Relaxed structures: Fm-3m Co2FeAl(110) on Pmmn RuB2(110)

3 cells of Co2FeAl(110) on 3 of RuB2(110), with [1-1-2] along [1-11]; the film is strained by +1.2% and −3.3% in the plane and +1.2% along its normal. The learned potential PET-MAD placed the film on the substrate, for up to three pairs of terminations. DFT then relaxed up to 6 Å on each side of the interface, with the rest of the substrate held and the rest of the film rigid, and the same atoms of each slab alone.

The interface (18 Al, 60 B, 36 Co, 18 Fe and 30 Ru atoms), relaxed in r2SCAN+rVV10:
162
Lattice="4.0377 5.4553 0 -8.0754 5.4553 0 0 0 35.84" pbc="T T F"
B -1.435 1.454 6.721
B -2.599 4.181 6.72
B 1.439 4.181 6.72
B -5.473 6.909 6.721
B -1.435 6.909 6.721
B -2.599 9.636 6.72
Ru -4.652 3.344 7.113
Ru -0.614 3.344 7.113
Ru -7.456 6.069 7.113
Ru -3.418 6.069 7.113
Ru 0.62 6.069 7.113
Ru -4.652 8.799 7.113
B -2.592 2.57 7.383
B 1.445 2.57 7.383
B -5.475 5.298 7.378
B -1.438 5.298 7.378
B 2.6 5.298 7.378
B -2.592 8.025 7.383
B -1.461 2.943 9.007
B -6.612 5.67 9.007
B -2.575 5.67 9.007
B 1.463 5.67 9.007
B -5.498 8.398 9.007
B -1.461 8.398 9.007
Ru 0.616 2.172 9.52
Ru -4.651 4.9 9.52
Ru -0.613 4.9 9.52
Ru 3.424 4.9 9.52
Ru -3.421 7.628 9.52
Ru 0.616 7.628 9.52
B -1.467 1.389 9.96
B -2.568 4.117 9.96
B 1.47 4.117 9.96
B -5.505 6.844 9.96
B -1.467 6.844 9.96
B -2.568 9.572 9.96
B -5.5 4.454 11.438
B -1.463 4.454 11.438
B 2.575 4.454 11.438
B -6.613 7.182 11.438
B -2.575 7.182 11.438
B 1.463 7.182 11.438
Ru -0.618 0.954 11.913
Ru -3.42 3.682 11.913
Ru 0.618 3.682 11.913
Ru -4.656 6.41 11.913
Ru -0.618 6.41 11.913
Ru -3.42 9.137 11.913
B -1.463 2.91 12.389
B -6.613 5.637 12.389
B -2.575 5.637 12.389
B 1.463 5.637 12.389
B -5.5 8.365 12.389
B -1.463 8.365 12.389
B 1.472 3.232 13.867
B -2.573 3.257 13.86
B -5.517 5.975 13.886
B -1.473 5.997 13.872
B 2.57 5.964 13.857
B -2.571 8.715 13.882
Ru -0.613 2.455 14.315
Ru -3.437 5.21 14.334
Ru 0.61 5.177 14.306
Ru -0.614 7.947 14.347
Ru -7.465 5.199 14.367
Ru -4.653 7.907 14.357
B -1.488 4.437 14.79
B 2.57 4.415 14.817
B 1.471 7.149 14.783
B -2.569 7.168 14.848
B -5.511 4.433 14.876
B -6.617 7.155 14.858
B -1.472 2.05 16.312
B 1.468 4.77 16.308
B -6.608 4.795 16.427
B -2.561 4.798 16.354
B -5.521 7.528 16.386
B -1.486 7.54 16.388
Ru -0.582 4.048 16.643
Ru 0.58 6.758 16.631
Ru -4.626 9.466 16.72
Ru 0.551 1.33 16.793
Ru -4.592 4.037 16.784
Ru -3.443 6.75 16.776
B 2.519 5.889 17.225
B -2.502 3.162 17.268
B -1.436 5.938 17.277
B 1.402 3.277 17.377
B -5.545 5.957 17.385
B -2.572 8.662 17.419
Co -7.2 5.013 18.895
Co -3.145 2.382 19.023
Co -0.35 3.179 18.998
Co 2.26 4.166 19.039
Fe -2.401 4.608 18.956
Al 0.196 5.537 18.965
Co -1.909 6.882 19.029
Fe -1.088 0.966 19.141
Co -4.471 5.89 19.058
Al -6.434 7.286 19.128
Fe -3.853 8.216 19.104
Al -5.187 3.663 19.203
Al -1.777 2.785 21.03
Fe 0.901 3.7 21.047
Co -3.78 4.138 21.045
Co -1.124 5.063 20.996
Co 1.552 5.964 21.009
Fe -0.459 7.319 21.049
Co 0.254 1.423 21.074
Fe -5.835 5.494 21.064
Al -3.145 6.408 21.076
Co -5.159 7.776 21.087
Co -2.497 8.682 21.08
Al -4.476 10.061 21.052
Co -3.135 2.327 23.036
Co -0.452 3.235 23.043
Co 2.243 4.154 23.05
Fe -1.128 0.963 23.059
Al -5.151 3.689 23.062
Fe -2.459 4.599 23.058
Co -7.182 5.051 23.053
Al 0.219 5.509 23.05
Co -4.49 5.961 23.054
Co -1.798 6.871 23.055
Al -6.508 7.33 23.083
Fe -3.819 8.236 23.08
Co 0.222 1.419 25.058
Al -1.797 2.783 25.058
Fe 0.895 3.692 25.058
Co -3.816 4.147 25.058
Co -1.124 5.056 25.058
Fe -5.835 5.51 25.058
Co 1.568 5.965 25.058
Al -3.143 6.42 25.058
Fe -0.451 7.329 25.058
Co -5.162 7.784 25.058
Co -2.47 8.693 25.058
Al -4.489 10.056 25.058
Fe -1.124 0.964 27.077
Co -3.143 2.328 27.077
Co -0.451 3.237 27.077
Al -5.162 3.692 27.077
Co 2.241 4.147 27.077
Fe -2.47 4.601 27.077
Co -7.181 5.056 27.077
Al 0.222 5.51 27.077
Co -4.489 5.965 27.077
Co -1.797 6.874 27.077
Al -6.508 7.329 27.077
Fe -3.816 8.238 27.077
Co 0.222 1.419 29.096
Al -1.797 2.783 29.096
Fe 0.895 3.692 29.096
Co -3.816 4.147 29.096
Co -1.124 5.056 29.096
Fe -5.835 5.51 29.096
Co 1.568 5.965 29.096
Al -3.143 6.42 29.096
Fe -0.451 7.329 29.096
Co -5.162 7.784 29.096
Co -2.47 8.693 29.096
Al -4.489 10.056 29.096

The strained slab of Fm-3m Co2FeAl(110) alone (18 Al, 36 Co and 18 Fe atoms), relaxed in r2SCAN+rVV10:
72
Lattice="4.0377 5.4553 0 -8.0754 5.4553 0 0 0 24" pbc="T T F"
Al -5.336 3.658 6.937
Al 0.048 5.476 6.937
Al -6.681 7.295 6.937
Co -3.31 2.3 7.009
Co -0.632 3.197 7.009
Co 2.074 4.118 7.009
Co -7.361 5.015 7.009
Co -4.655 5.937 7.009
Co -1.978 6.834 7.009
Fe -1.298 0.93 7.09
Fe -2.644 4.567 7.09
Fe -3.99 8.204 7.09
Co 0.055 1.388 9
Al -1.971 2.748 9.022
Fe 0.721 3.658 8.982
Co -3.996 4.109 9
Co -1.291 5.025 9
Fe -6.008 5.476 8.982
Co 1.387 5.927 9
Al -3.317 6.385 9.022
Fe -0.625 7.295 8.982
Co -5.342 7.746 9
Co -2.637 8.662 9
Al -4.662 10.022 9.022
Fe -1.298 0.93 11.012
Co -3.318 2.295 11.004
Co -0.623 3.201 11.004
Al -5.335 3.657 11.014
Co 2.065 4.114 11.004
Fe -2.643 4.566 11.012
Co -7.352 5.019 11.004
Al 0.048 5.476 11.014
Co -4.664 5.932 11.004
Co -1.969 6.838 11.004
Al -6.681 7.294 11.014
Fe -3.989 8.203 11.012
Co 0.049 1.384 13.009
Al -1.97 2.748 13.009
Fe 0.721 3.657 13.009
Co -3.989 4.112 13.009
Co -1.297 5.021 13.009
Fe -6.008 5.475 13.009
Co 1.394 5.93 13.009
Al -3.316 6.385 13.009
Fe -0.625 7.294 13.009
Co -5.335 7.748 13.009
Co -2.643 8.658 13.009
Al -4.662 10.021 13.009
Fe -1.297 0.929 15.029
Co -3.316 2.293 15.029
Co -0.625 3.202 15.029
Al -5.335 3.657 15.029
Co 2.067 4.112 15.029
Fe -2.643 4.566 15.029
Co -7.354 5.021 15.029
Al 0.049 5.475 15.029
Co -4.662 5.93 15.029
Co -1.97 6.839 15.029
Al -6.681 7.294 15.029
Fe -3.989 8.203 15.029
Co 0.049 1.384 17.048
Al -1.97 2.748 17.048
Fe 0.721 3.657 17.048
Co -3.989 4.112 17.048
Co -1.297 5.021 17.048
Fe -6.008 5.475 17.048
Co 1.394 5.93 17.048
Al -3.316 6.385 17.048
Fe -0.625 7.294 17.048
Co -5.335 7.748 17.048
Co -2.643 8.658 17.048
Al -4.662 10.021 17.048
